Relaxed point defects in PbTi2O6 (Pbcn)

Each is one defect in a periodic cell, named by the atoms that it adds and removes. Nearby atoms may have rearranged, and its site needn't be the most stable one. Unless it was free, the lattice is the bulk crystal's, which may come from another functional.

One interstitial O atom (O97Pb16Ti32, charge -1, atomic moments summing to 0.9 μB), loosely relaxed in r2SCAN:
145
Lattice="0 -11.3411 0 0 -5.6705 10.1296 -14.1066 0 0" pbc="T T T"
O -1.364 -9.004 0.189
O -5.69 -6.169 0.172
O -1.352 -3.325 0.163
O -5.697 -0.499 0.191
O -10.667 -9.182 0.513
O -5.867 -9.141 0.464
O -1.188 -6.297 0.47
O -5.879 -3.486 0.453
O -10.425 -0.73 0.507
O -1.172 -0.629 0.465
O -10.479 -6.367 0.585
O -10.68 -3.539 0.556
Ti -2.432 -7.537 1.14
Ti -4.624 -4.702 1.139
Ti -2.411 -1.863 1.137
Ti -4.624 -10.379 1.165
Ti -9.467 -10.39 1.277
Pb -14.077 -10.19 1.28
Pb -7.045 -7.378 1.275
Pb -14.097 -4.516 1.276
Pb -7.056 -1.719 1.273
Ti -11.706 -7.564 1.406
Ti -9.485 -4.719 1.4
Ti -11.648 -1.863 1.424
O -3.61 -12.026 1.974
O -8.236 -9.161 2.038
O -3.417 -9.198 1.991
O -3.644 -6.373 1.989
O -3.412 -3.536 1.991
O -12.956 -12.015 2.052
O -12.916 -6.299 2.071
O -8.228 -3.477 2.058
O -8.399 -11.79 2.384
O -12.738 -8.978 2.395
O -8.41 -6.175 2.372
O -12.713 -3.338 2.376
O -10.825 -10.82 2.706
O -5.674 -10.821 2.74
O -1.36 -7.974 2.706
O -5.693 -5.152 2.71
O -1.336 -2.328 2.696
O -1.159 -10.668 3.006
O -5.89 -7.859 3.014
O -1.167 -5.012 3.002
O -5.867 -2.167 3.001
O -10.675 -7.816 3.11
O -10.464 -4.97 3.1
O -10.658 -2.141 3.104
Ti -4.6 -12.284 3.676
Ti -2.408 -9.43 3.68
Ti -4.645 -6.63 3.672
Ti -2.423 -3.778 3.681
Pb 0 -12.441 3.807
Pb -7.147 -9.681 3.806
Pb -14.081 -6.797 3.804
Pb -7.055 -3.942 3.806
Ti -9.473 -12.227 3.938
Ti -9.48 -6.6 3.93
Ti -11.667 -3.776 3.942
Ti -11.544 -9.457 3.988
O -9.687 -10.195 4.179
O -3.361 -13.46 4.508
O -3.59 -10.617 4.507
O -3.42 -7.783 4.518
O -3.632 -4.942 4.523
O -8.282 -13.585 4.57
O -12.862 -10.699 4.614
O -8.245 -7.875 4.606
O -12.919 -5.014 4.613
O -12.734 -13.654 4.896
O -12.741 -8.008 4.904
O -8.401 -5.175 4.896
O -7.978 -11.165 5.189
O -1.35 -8.993 5.249
O -5.688 -6.172 5.244
O -1.34 -3.332 5.249
O -5.504 -11.935 5.29
O -1.154 -11.968 5.549
O -5.863 -9.181 5.495
O -1.184 -6.313 5.525
O -5.878 -3.47 5.536
O -10.475 -6.364 5.613
O -10.695 -3.552 5.635
O -10.428 -12.103 5.676
O -10.861 -9.164 5.867
Ti -2.405 -13.206 6.217
Ti -4.611 -10.384 6.178
Ti -2.433 -7.537 6.215
Ti -4.624 -4.689 6.205
Pb -7.098 -12.974 6.281
Pb -14.048 -10.178 6.323
Pb -7.032 -7.409 6.317
Pb -0.017 -4.559 6.346
Ti -9.473 -10.426 6.364
Ti -11.692 -13.237 6.475
Ti -11.682 -7.518 6.476
Ti -9.461 -4.705 6.456
O -3.413 -9.203 7.044
O -3.412 -14.871 7.056
O -8.237 -14.797 7.122
O -12.91 -11.973 7.147
O -3.574 -12.029 7.089
O -8.254 -9.152 7.105
O -3.645 -6.364 7.057
O -12.951 -6.275 7.159
O -12.752 -14.676 7.43
O -8.405 -6.182 7.395
O -8.444 -11.819 7.508
O -12.863 -8.91 7.541
O -1.345 -13.665 7.784
O -5.675 -10.814 7.757
O -1.409 -7.954 7.793
O -5.689 -5.146 7.777
O -5.884 -13.474 8.02
O -1.166 -10.66 8.051
O -10.484 -10.613 8.135
O -5.869 -7.85 8.062
O -10.464 -4.958 8.136
O -1.189 -5.017 8.086
O -10.699 -13.465 8.167
O -10.708 -7.773 8.175
Ti -4.618 -12.273 8.731
Ti -2.421 -9.449 8.721
Ti -4.626 -6.609 8.748
Pb -7.024 -15.231 8.834
Ti -2.42 -15.127 8.753
Pb -7.074 -9.64 8.837
Pb -0.001 -12.43 8.872
Pb -14.083 -6.825 8.883
Ti -11.676 -15.127 8.974
Ti -9.507 -12.281 9.016
Ti -11.662 -9.454 8.996
Ti -9.456 -6.638 8.951
O -3.644 -16.286 9.593
O -3.421 -13.45 9.587
O -3.635 -10.614 9.587
O -3.429 -7.78 9.597
O -12.906 -16.354 9.678
O -8.236 -13.518 9.679
O -12.914 -10.692 9.686
O -8.216 -7.855 9.655
O -8.397 -16.489 9.901
O -12.759 -13.667 9.971
O -8.419 -10.822 9.976
O -12.73 -7.993 10.01

One interstitial Ti atom (O96Pb16Ti33, charge +4), loosely relaxed in r2SCAN:
145
Lattice="0 -11.3411 0 0 -5.6705 10.1296 -14.1066 0 0" pbc="T T T"
O -1.347 -9.047 0.202
O -5.67 -6.218 0.217
O -1.382 -3.369 0.168
O -5.703 -0.533 0.183
O -5.869 -3.486 0.377
O -10.688 -9.187 0.549
O -5.868 -9.183 0.46
O -10.435 -6.359 0.531
O -1.159 -6.34 0.463
O -10.683 -3.527 0.533
O -1.162 -0.654 0.46
O -10.479 -0.687 0.572
Ti -2.374 -7.582 1.128
Ti -4.645 -4.689 1.099
Ti -2.389 -1.889 1.122
Ti -4.634 -10.362 1.187
Pb -14.078 -4.534 1.235
Pb -14.071 -10.229 1.293
Ti -11.653 -7.551 1.329
Pb -7.072 -7.413 1.277
Ti -9.457 -4.716 1.31
Pb -7.089 -1.741 1.252
Ti -9.481 -10.369 1.402
Ti -11.685 -1.894 1.393
O -3.631 -12.073 1.962
O -3.418 -9.219 2.031
O -3.609 -6.39 1.977
O -12.863 -6.263 1.999
O -3.423 -3.567 1.977
O -8.233 -3.477 2.046
O -12.92 -11.984 2.07
O -8.231 -9.144 2.056
O -8.398 -11.833 2.362
O -12.769 -8.955 2.368
O -8.39 -6.139 2.351
O -12.744 -3.323 2.355
O -5.66 -10.853 2.733
O -5.679 -5.171 2.726
O -1.368 -2.346 2.695
O -1.4 -7.984 2.768
O -5.869 -2.24 2.949
O -1.183 -10.706 3.01
O -5.852 -7.874 2.998
O -1.147 -5.035 2.959
O -10.466 -10.628 3.085
O -10.697 -7.786 3.054
O -10.428 -4.945 3.085
O -10.681 -2.121 3.07
Ti -4.598 -6.578 3.543
Ti -4.597 -12.39 3.594
Ti -2.422 -3.844 3.631
Ti -2.41 -9.506 3.675
Pb -14 -6.8 3.691
Pb -14.097 -12.493 3.788
Pb -7.054 -9.654 3.777
Ti -9.56 -6.568 3.83
Pb -7.103 -3.978 3.785
Ti -9.467 -12.289 3.902
Ti -11.675 -9.462 3.918
Ti -11.664 -3.755 3.89
O -3.409 -13.525 4.511
O -3.59 -10.714 4.528
O -8.284 -7.92 4.472
O -3.64 -5.015 4.514
O -8.239 -13.559 4.582
O -12.923 -10.696 4.581
O -12.853 -5.037 4.565
O -3.496 -7.806 4.67
O -12.747 -13.684 4.9
O -8.377 -10.858 4.888
O -12.728 -7.987 4.884
O -8.335 -5.253 4.98
O -5.678 -11.974 5.226
O -1.341 -3.393 5.221
O -1.345 -9.018 5.263
O -5.645 -6.425 5.36
O -1.053 -6.258 5.449
O -1.159 -12.028 5.533
O -5.799 -9.28 5.532
O -5.888 -3.568 5.516
O -10.452 -12.032 5.6
O -10.68 -9.209 5.593
O -10.388 -6.386 5.643
O -10.678 -3.509 5.595
Ti -2.341 -13.328 6.154
Ti -4.541 -10.814 6.206
Ti -2.077 -7.502 6.196
Pb -7.518 -7.182 6.235
Ti -4.611 -4.696 6.203
Pb -7.102 -13.106 6.337
Pb -14.062 -10.245 6.332
Ti -4.744 -7.972 6.254
Pb -14.003 -4.52 6.299
Ti -9.499 -10.407 6.424
Ti -11.667 -7.554 6.442
Ti -11.662 -13.195 6.454
Ti -9.563 -4.657 6.49
O -3.384 -14.941 7.049
O -3.515 -9.217 7.002
O -3.597 -6.511 7.022
O -8.265 -14.787 7.148
O -3.585 -12.15 7.087
O -12.91 -11.971 7.131
O -8.245 -9.101 7.069
O -12.883 -6.298 7.121
O -12.725 -14.643 7.428
O -8.38 -11.803 7.419
O -12.723 -8.992 7.406
O -8.393 -5.993 7.597
O -1.335 -13.699 7.777
O -5.661 -10.891 7.778
O -1.3 -7.997 7.79
O -5.84 -7.784 7.825
O -5.613 -5.137 7.792
O -1.205 -10.675 8.027
O -1.152 -5.04 8.013
O -5.874 -13.56 8.055
O -10.668 -13.451 8.125
O -10.459 -10.622 8.118
O -10.667 -7.784 8.139
O -10.504 -4.95 8.144
Ti -2.353 -15.13 8.731
Ti -4.664 -12.366 8.811
Pb 0.001 -12.438 8.847
Pb -7.042 -9.599 8.759
Ti -2.433 -9.469 8.775
Pb -7.073 -15.339 8.855
Pb -14.04 -6.744 8.875
Ti -4.571 -6.486 8.866
Ti -11.678 -15.091 8.998
Ti -9.447 -12.29 8.969
Ti -11.662 -9.453 8.964
Ti -9.534 -6.622 9.065
O -3.414 -7.813 9.547
O -3.599 -16.332 9.598
O -3.398 -13.511 9.598
O -12.928 -10.678 9.628
O -3.628 -10.651 9.583
O -8.216 -7.857 9.62
O -12.906 -16.339 9.674
O -8.219 -13.526 9.651
O -12.739 -13.644 9.934
O -8.387 -10.804 9.913
O -8.424 -16.497 9.996
O -12.743 -8.002 9.954

One interstitial Pb atom (O96Pb17Ti32, charge +4), loosely relaxed in r2SCAN:
145
Lattice="0 -11.3411 0 0 -5.6705 10.1296 -14.1066 0 0" pbc="T T T"
O -1.372 -9.046 0.232
O -5.669 -6.186 0.173
O -1.333 -3.352 0.199
O -5.708 -0.53 0.193
O -1.159 -6.302 0.361
O -10.722 -9.18 0.542
O -5.892 -9.164 0.461
O -10.462 -6.348 0.546
O -5.879 -3.471 0.462
O -1.172 -0.669 0.473
O -10.659 -3.497 0.595
O -10.465 -0.662 0.561
Ti -4.688 -10.413 1.117
Ti -2.393 -7.482 1.066
Ti -4.663 -4.72 1.113
Pb -7.069 -7.354 1.234
Pb -14.038 -4.571 1.25
Ti -2.411 -1.842 1.209
Ti -9.501 -10.37 1.344
Pb -14.08 -10.237 1.296
Ti -11.687 -7.536 1.316
Pb -7.071 -1.706 1.312
Ti -9.452 -4.719 1.405
Ti -11.654 -1.855 1.413
O -3.639 -12.047 2.029
O -3.448 -9.2 1.952
O -8.298 -9.074 1.997
O -3.617 -6.385 1.974
O -3.419 -3.561 1.954
O -12.912 -11.96 2.067
O -12.905 -6.299 2.059
O -8.226 -3.465 2.079
O -8.384 -11.773 2.376
O -12.767 -8.954 2.367
O -8.397 -6.143 2.364
O -12.756 -3.307 2.378
O -5.68 -10.823 2.735
O -1.355 -7.976 2.698
O -5.679 -5.172 2.692
O -1.39 -2.355 2.74
O -1.171 -5.082 2.93
O -1.213 -10.701 3.016
O -5.897 -7.863 2.958
O -5.863 -2.195 3.02
O -10.452 -10.607 3.061
O -10.713 -7.769 3.088
O -10.459 -4.945 3.078
O -10.68 -2.109 3.094
Ti -2.446 -9.341 3.48
Ti -4.626 -6.661 3.622
Ti -2.442 -3.899 3.574
Ti -4.631 -12.32 3.682
Pb -7.158 -9.625 3.679
Pb -14.07 -12.497 3.759
Ti -11.584 -9.387 3.836
Pb -14.031 -6.808 3.792
Pb -7.05 -3.974 3.796
Ti -9.468 -12.285 3.929
Ti -9.483 -6.574 3.89
Ti -11.676 -3.771 3.912
O -3.443 -13.514 4.536
O -12.862 -10.733 4.473
O -3.388 -7.825 4.502
O -3.653 -5.011 4.501
O -8.227 -13.521 4.587
O -3.661 -10.596 4.555
O -8.308 -7.866 4.565
O -12.897 -5.045 4.587
O -12.748 -13.696 4.898
O -8.428 -10.801 4.886
O -8.385 -5.176 4.915
O -12.777 -8.053 4.987
O -5.706 -6.233 5.222
O -1.402 -3.567 5.229
O -5.738 -11.823 5.256
O -1.3 -9.137 5.311
O -6.028 -9.068 5.45
O -1.136 -6.379 5.519
O -5.882 -3.511 5.543
O -1.077 -12.35 5.562
O -10.462 -12.033 5.596
O -10.454 -6.33 5.605
O -10.683 -3.524 5.606
O -10.777 -9.22 5.668
Ti -2.51 -13.74 6.214
Pb -2.283 -10.822 6.195
Ti -5.026 -10.306 6.205
Ti -2.42 -7.495 6.198
Ti -4.719 -4.832 6.151
Pb -7.087 -13.076 6.339
Pb -13.549 -9.987 6.258
Pb -7.172 -7.335 6.3
Pb -14.022 -4.594 6.35
Ti -11.633 -13.235 6.427
Ti -9.475 -10.381 6.453
Ti -11.567 -7.469 6.506
Ti -9.485 -4.679 6.465
O -3.645 -12.214 7.032
O -3.51 -9.282 7.031
O -3.456 -15.05 7.108
O -8.244 -14.792 7.135
O -12.829 -11.91 7.09
O -8.275 -9.117 7.13
O -3.668 -6.43 7.052
O -12.865 -6.262 7.165
O -12.779 -14.612 7.436
O -8.432 -11.82 7.409
O -8.416 -6.116 7.451
O -12.745 -8.779 7.637
O -1.409 -13.733 7.803
O -5.776 -10.822 7.796
O -1.447 -7.956 7.802
O -5.721 -5.189 7.778
O -1.053 -10.586 7.916
O -5.904 -7.865 8.009
O -10.68 -13.456 8.129
O -5.868 -13.518 8.05
O -1.155 -5.058 8.068
O -10.483 -4.932 8.134
O -10.475 -10.601 8.152
O -10.621 -7.769 8.156
Pb -14.084 -12.43 8.738
Ti -4.702 -6.614 8.723
Ti -2.367 -15.214 8.832
Ti -4.613 -12.316 8.766
Pb -7.058 -15.267 8.851
Pb -7.12 -9.555 8.889
Ti -2.473 -9.279 8.907
Pb -14.068 -6.825 8.865
Ti -11.7 -15.113 8.982
Ti -9.489 -12.277 8.97
Ti -9.468 -6.568 9.018
Ti -11.595 -9.44 9.087
O -3.625 -10.645 9.525
O -3.65 -16.352 9.603
O -8.231 -13.502 9.636
O -3.425 -13.491 9.596
O -12.889 -10.682 9.644
O -3.453 -7.816 9.616
O -12.928 -16.345 9.668
O -8.243 -7.815 9.696
O -8.413 -16.462 9.949
O -12.76 -13.622 9.92
O -8.404 -10.825 9.964
O -12.722 -7.978 10.017

One interstitial Pb atom (O96Pb17Ti32, charge +2), loosely relaxed in r2SCAN:
145
Lattice="0 -11.3411 0 0 -5.6705 10.1296 -14.1066 0 0" pbc="T T T"
O -1.346 -8.945 0.123
O -5.759 -6.096 0.138
O -1.335 -3.27 0.174
O -5.704 -0.463 0.166
O -5.872 -9.112 0.447
O -10.483 -6.351 0.495
O -1.188 -6.286 0.522
O -5.845 -3.391 0.531
O -1.211 -0.618 0.466
O -10.68 -9.213 0.563
O -10.644 -3.487 0.598
O -10.458 -0.683 0.558
Ti -4.659 -10.372 1.116
Ti -2.48 -7.502 1.116
Pb -7.042 -7.353 1.229
Ti -4.626 -4.68 1.172
Ti -2.444 -1.857 1.189
Pb -0.079 -10.214 1.252
Ti -11.702 -7.497 1.326
Pb -0.029 -4.55 1.256
Pb -7.042 -1.663 1.293
Ti -9.431 -10.363 1.397
Ti -9.431 -4.718 1.406
Ti -11.673 -1.815 1.431
O -3.456 -9.146 1.91
O -3.639 -12.004 1.992
O -3.672 -6.322 1.965
O -3.408 -3.507 1.979
O -12.954 -11.984 2.069
O -8.219 -9.115 2.062
O -12.94 -6.331 2.071
O -8.232 -3.47 2.071
O -12.767 -9 2.3
O -8.414 -6.177 2.334
O -12.738 -3.355 2.314
O -8.423 -11.835 2.367
O -1.392 -7.971 2.611
O -5.707 -10.815 2.685
O -5.739 -5.12 2.692
O -1.358 -2.312 2.722
O -1.205 -10.66 2.999
O -10.661 -7.782 3.024
O -5.889 -7.812 2.967
O -1.186 -5.021 3.005
O -5.884 -2.151 3.017
O -10.417 -10.607 3.093
O -10.469 -4.989 3.054
O -10.69 -2.113 3.084
Ti -2.509 -9.411 3.571
Ti -4.674 -6.547 3.649
Ti -4.614 -12.275 3.682
Ti -11.652 -9.328 3.74
Ti -2.416 -3.784 3.674
Pb -14.095 -12.452 3.823
Pb -7.002 -9.562 3.769
Pb -0.048 -6.857 3.815
Ti -11.743 -3.864 3.849
Pb -7.061 -3.912 3.803
Ti -9.502 -12.285 3.905
Ti -9.436 -6.619 3.924
O -3.464 -13.486 4.507
O -12.811 -10.709 4.462
O -3.632 -10.607 4.497
O -3.579 -7.754 4.508
O -3.657 -4.938 4.51
O -8.253 -13.499 4.612
O -8.22 -7.864 4.635
O -12.945 -5.068 4.594
O -12.713 -13.737 4.869
O -8.343 -10.816 4.881
O -12.664 -7.992 4.884
O -8.394 -5.17 4.865
O -1.453 -8.703 4.957
O -5.689 -11.813 5.233
O -5.736 -6.103 5.216
O -1.375 -3.348 5.231
O -1.285 -12.05 5.446
O -5.849 -9.123 5.524
O -1.237 -6.258 5.518
O -10.64 -3.681 5.547
O -5.876 -3.442 5.523
O -10.615 -9.283 5.63
O -10.418 -6.414 5.61
O -10.493 -12.141 5.653
Ti -2.547 -7.486 6.138
Ti -2.463 -13.244 6.191
Ti -4.623 -10.386 6.19
Ti -4.641 -4.688 6.196
Pb -7.02 -13.059 6.315
Pb -6.961 -7.361 6.348
Pb -0.069 -4.592 6.316
Ti -11.574 -13.687 6.446
Pb -11.982 -10.742 6.428
Pb -0.599 -10.013 6.385
Ti -9.155 -10.339 6.465
Ti -11.668 -7.49 6.5
Ti -9.379 -4.819 6.487
O -3.654 -12.035 7.038
O -3.328 -9.23 6.969
O -3.673 -6.333 7.043
O -3.438 -14.884 7.052
O -8.219 -14.831 7.108
O -12.963 -12.391 7.156
O -8.114 -9.094 7.199
O -12.955 -6.356 7.151
O -12.679 -14.904 7.413
O -8.382 -11.834 7.413
O -8.359 -6.19 7.433
O -12.61 -8.974 7.484
O -1.358 -13.699 7.733
O -5.694 -10.799 7.748
O -1.381 -8.028 7.712
O -5.711 -5.153 7.76
O -10.638 -13.536 8.129
O -5.88 -13.501 8.063
O -10.49 -10.623 8.079
O -5.807 -7.862 8.082
O -1.205 -5.041 8.076
O -10.602 -7.767 8.167
O -10.429 -4.986 8.157
O -1.408 -10.806 8.333
Ti -2.439 -15.112 8.724
Ti -4.631 -12.256 8.723
Ti -2.481 -9.428 8.815
Ti -4.621 -6.581 8.766
Pb -7.045 -15.279 8.853
Pb -0.08 -12.489 8.919
Pb -0.068 -6.819 8.873
Ti -9.487 -12.31 8.979
Pb -6.958 -9.62 8.963
Ti -9.442 -6.622 9.033
Ti -11.657 -15.22 9.066
Ti -11.647 -9.354 9.147
O -3.425 -13.427 9.545
O -3.643 -16.272 9.579
O -8.249 -13.518 9.646
O -12.913 -10.671 9.64
O -3.74 -10.58 9.603
O -3.425 -7.75 9.612
O -12.94 -16.397 9.704
O -8.186 -7.846 9.693
O -12.719 -13.671 9.906
O -8.447 -10.798 9.912
O -8.378 -16.481 9.973
O -12.717 -7.953 9.953

One interstitial Pb atom (O96Pb17Ti32, charge +3, atomic moments summing to 0.9 μB), loosely relaxed in r2SCAN:
145
Lattice="0 -11.3411 0 0 -5.6705 10.1296 -14.1066 0 0" pbc="T T T"
O -1.375 -9.043 0.223
O -5.679 -6.18 0.167
O -1.338 -3.343 0.216
O -5.702 -0.523 0.192
O -1.161 -6.315 0.416
O -10.712 -9.184 0.541
O -5.887 -9.156 0.457
O -10.462 -6.344 0.539
O -5.884 -3.463 0.461
O -1.172 -0.668 0.463
O -10.653 -3.49 0.6
O -10.452 -0.662 0.56
Ti -4.68 -10.401 1.116
Ti -2.42 -7.492 1.082
Ti -4.672 -4.713 1.119
Pb -7.072 -7.349 1.229
Ti -2.412 -1.836 1.204
Ti -9.493 -10.366 1.346
Pb -14.08 -10.233 1.281
Ti -11.676 -7.535 1.321
Pb -14.037 -4.562 1.261
Pb -7.068 -1.698 1.306
Ti -9.449 -4.713 1.403
Ti -11.645 -1.85 1.411
O -3.457 -9.184 1.946
O -12.918 -11.964 2.034
O -3.633 -12.036 2.031
O -8.283 -9.072 1.993
O -3.635 -6.374 1.972
O -3.425 -3.555 1.955
O -12.901 -6.297 2.055
O -8.229 -3.456 2.077
O -8.37 -11.774 2.381
O -12.766 -8.95 2.355
O -8.398 -6.139 2.361
O -12.755 -3.3 2.385
O -5.673 -10.815 2.737
O -1.373 -7.97 2.703
O -5.699 -5.158 2.689
O -1.391 -2.346 2.743
O -1.171 -5.072 2.94
O -1.203 -10.688 3.017
O -5.912 -7.856 2.958
O -5.863 -2.188 3.016
O -10.411 -10.596 3.055
O -10.695 -7.759 3.059
O -10.459 -4.941 3.076
O -10.682 -2.102 3.101
Ti -2.451 -9.347 3.502
Ti -4.65 -6.647 3.622
Ti -2.449 -3.892 3.579
Pb -14.054 -12.493 3.748
Ti -4.629 -12.315 3.68
Pb -7.156 -9.626 3.683
Ti -11.602 -9.406 3.835
Pb -14.035 -6.813 3.783
Pb -7.058 -3.959 3.798
Ti -9.474 -12.274 3.931
Ti -9.487 -6.579 3.886
Ti -11.673 -3.773 3.919
O -12.77 -10.773 4.382
O -3.46 -13.531 4.528
O -3.447 -7.8 4.493
O -3.666 -5.002 4.5
O -8.229 -13.514 4.589
O -3.642 -10.615 4.571
O -8.306 -7.87 4.567
O -12.901 -5.045 4.581
O -12.752 -13.701 4.904
O -8.423 -10.802 4.894
O -8.386 -5.17 4.907
O -12.745 -8.034 4.955
O -5.737 -11.832 5.249
O -1.414 -9.057 5.24
O -5.727 -6.219 5.222
O -1.417 -3.568 5.234
O -1.115 -12.373 5.532
O -6.014 -9.082 5.451
O -1.145 -6.372 5.51
O -5.887 -3.505 5.545
O -10.462 -12.038 5.606
O -10.442 -6.334 5.607
O -10.678 -3.538 5.603
O -10.78 -9.225 5.675
Ti -2.527 -13.719 6.207
Pb -2.21 -10.785 6.223
Ti -4.995 -10.323 6.195
Ti -2.431 -7.496 6.175
Ti -4.724 -4.83 6.157
Pb -7.089 -13.072 6.34
Pb -13.518 -10.007 6.255
Pb -7.165 -7.349 6.301
Pb -14.033 -4.597 6.343
Ti -11.643 -13.246 6.443
Ti -9.48 -10.387 6.457
Ti -11.564 -7.476 6.506
Ti -9.478 -4.686 6.461
O -3.634 -12.186 7.017
O -3.512 -9.286 7.033
O -3.68 -6.427 7.048
O -3.464 -15.042 7.106
O -8.239 -14.791 7.132
O -8.27 -9.124 7.129
O -12.868 -6.262 7.149
O -12.835 -11.996 7.151
O -12.757 -14.657 7.43
O -8.429 -11.819 7.414
O -8.395 -6.112 7.449
O -12.702 -8.738 7.671
O -1.408 -13.744 7.793
O -5.772 -10.825 7.784
O -1.452 -7.979 7.786
O -5.718 -5.185 7.784
O -5.864 -13.514 8.047
O -5.9 -7.867 8.013
O -10.663 -13.475 8.136
O -1.183 -10.65 8.074
O -10.577 -7.765 8.148
O -1.161 -5.069 8.064
O -10.468 -4.94 8.137
O -10.479 -10.609 8.152
Ti -4.691 -6.619 8.725
Pb -7.055 -15.267 8.849
Ti -2.366 -15.214 8.817
Pb -0.005 -12.446 8.787
Ti -4.612 -12.306 8.757
Pb -14.067 -6.849 8.85
Pb -7.113 -9.562 8.885
Ti -2.467 -9.308 8.917
Ti -11.697 -15.126 8.981
Ti -9.494 -12.281 8.969
Ti -9.453 -6.567 9.014
Ti -11.599 -9.434 9.086
O -3.654 -10.635 9.542
O -3.648 -16.344 9.601
O -8.23 -13.503 9.634
O -3.426 -13.478 9.586
O -3.451 -7.804 9.623
O -12.926 -16.36 9.658
O -12.895 -10.677 9.652
O -8.232 -7.82 9.693
O -12.758 -13.642 9.925
O -8.393 -16.467 9.955
O -8.402 -10.823 9.964
O -12.72 -7.979 10.03

O in place of one Ti atom (O97Pb16Ti31, charge -2), loosely relaxed in r2SCAN:
144
Lattice="0 -11.3411 0 0 -5.6705 10.1296 -14.1066 0 0" pbc="T T T"
O -1.374 -9.025 0.178
O -5.682 -6.16 0.19
O -1.377 -3.356 0.194
O -5.686 -0.5 0.186
O -1.166 -0.674 0.428
O -10.596 -9.134 0.456
O -5.861 -9.134 0.465
O -10.446 -6.311 0.5
O -1.197 -6.311 0.49
O -10.669 -3.516 0.546
O -5.865 -3.461 0.478
O -10.468 -0.69 0.507
Ti -4.632 -10.37 1.141
Ti -4.624 -4.685 1.131
Ti -2.415 -1.875 1.135
Pb -0.004 -10.258 1.235
Ti -2.447 -7.566 1.157
Ti -9.455 -10.324 1.27
Pb -7.074 -7.341 1.255
Pb -14.083 -4.536 1.281
Pb -7.094 -1.647 1.266
Ti -11.564 -7.481 1.383
Ti -9.462 -4.677 1.367
Ti -11.683 -1.834 1.407
O -3.622 -12.046 1.996
O -3.426 -9.204 1.993
O -8.212 -9.115 2.029
O -3.618 -6.376 1.995
O -3.404 -3.539 1.999
O -12.95 -12.009 2.067
O -12.924 -6.379 2.065
O -8.237 -3.411 2.051
O -12.429 -9.208 2.291
O -8.472 -11.782 2.375
O -8.333 -6.07 2.372
O -12.72 -3.346 2.367
O -5.706 -10.829 2.697
O -1.318 -8.033 2.694
O -5.658 -5.134 2.712
O -1.35 -2.317 2.73
O -10.572 -10.64 2.842
O -10.546 -7.616 2.915
O -1.182 -10.671 2.998
O -5.868 -7.838 2.98
O -1.168 -5.017 3.005
O -5.894 -2.161 2.983
O -10.437 -4.903 3.059
O -10.705 -2.107 3.104
O -11.741 -9.859 3.296
Ti -4.623 -12.291 3.676
Ti -2.426 -9.46 3.694
Ti -4.634 -6.617 3.67
Ti -2.429 -3.786 3.691
Pb -7.068 -9.608 3.774
Pb -0.002 -6.797 3.806
Pb -7.061 -3.952 3.762
Pb -0.045 -12.463 3.858
Ti -9.48 -6.594 3.922
Ti -11.667 -3.787 3.936
Ti -9.49 -12.29 3.953
O -3.452 -13.493 4.511
O -3.658 -10.637 4.51
O -3.426 -7.788 4.503
O -3.632 -4.962 4.526
O -8.248 -13.507 4.587
O -8.22 -7.847 4.582
O -12.911 -5.052 4.577
O -13.002 -11.04 4.847
O -8.474 -10.78 4.834
O -12.786 -13.762 4.929
O -12.875 -8.014 4.947
O -8.395 -5.124 4.893
O -5.713 -11.852 5.238
O -5.692 -6.19 5.24
O -1.421 -9.027 5.264
O -1.374 -3.365 5.268
O -5.874 -9.162 5.514
O -1.22 -6.315 5.531
O -5.883 -3.489 5.515
O -10.474 -12.034 5.613
O -1.34 -11.994 5.566
O -10.485 -6.349 5.578
O -10.676 -3.534 5.617
O -10.639 -9.132 5.85
Ti -2.448 -13.242 6.233
Ti -4.637 -10.393 6.216
Ti -2.438 -7.554 6.204
Ti -4.64 -4.729 6.205
Pb -7.048 -13.07 6.332
Pb -14.095 -10.21 6.34
Ti -11.711 -7.652 6.288
Pb -7.062 -7.399 6.328
Pb -14.085 -4.576 6.32
Ti -11.745 -13.182 6.427
Ti -9.51 -10.357 6.425
Ti -9.489 -4.725 6.44
O -3.45 -14.917 7.074
O -8.232 -14.813 7.128
O -3.673 -12.057 7.065
O -8.199 -9.152 7.138
O -3.443 -9.22 7.058
O -3.653 -6.382 7.056
O -12.92 -6.281 7.129
O -12.942 -12.043 7.261
O -12.751 -14.683 7.429
O -8.397 -11.846 7.409
O -8.426 -6.185 7.395
O -12.809 -8.96 7.494
O -1.395 -13.663 7.804
O -5.692 -10.825 7.782
O -1.403 -7.975 7.787
O -5.699 -5.162 7.773
O -10.701 -13.451 8.127
O -5.864 -13.523 8.069
O -1.174 -10.671 8.076
O -5.862 -7.847 8.064
O -10.451 -4.951 8.144
O -1.182 -5.019 8.066
O -10.474 -10.634 8.165
O -10.732 -7.781 8.207
Ti -2.416 -15.149 8.731
Ti -2.407 -9.454 8.736
Ti -4.625 -6.618 8.745
Ti -4.62 -12.279 8.752
Pb -14.044 -6.826 8.822
Pb -7.041 -15.276 8.856
Pb -0.007 -12.497 8.941
Ti -9.477 -12.282 8.923
Pb -7.048 -9.608 8.87
Ti -9.52 -6.646 8.946
Ti -11.687 -15.119 8.957
Ti -11.664 -9.436 8.99
O -12.887 -16.385 9.647
O -3.64 -16.3 9.595
O -8.225 -13.512 9.644
O -3.425 -13.456 9.606
O -3.635 -10.622 9.584
O -3.429 -7.785 9.606
O -12.913 -10.695 9.701
O -8.229 -7.85 9.66
O -8.355 -16.522 9.931
O -8.387 -10.827 9.949
O -12.775 -13.746 10.034
O -12.767 -8.017 10.011
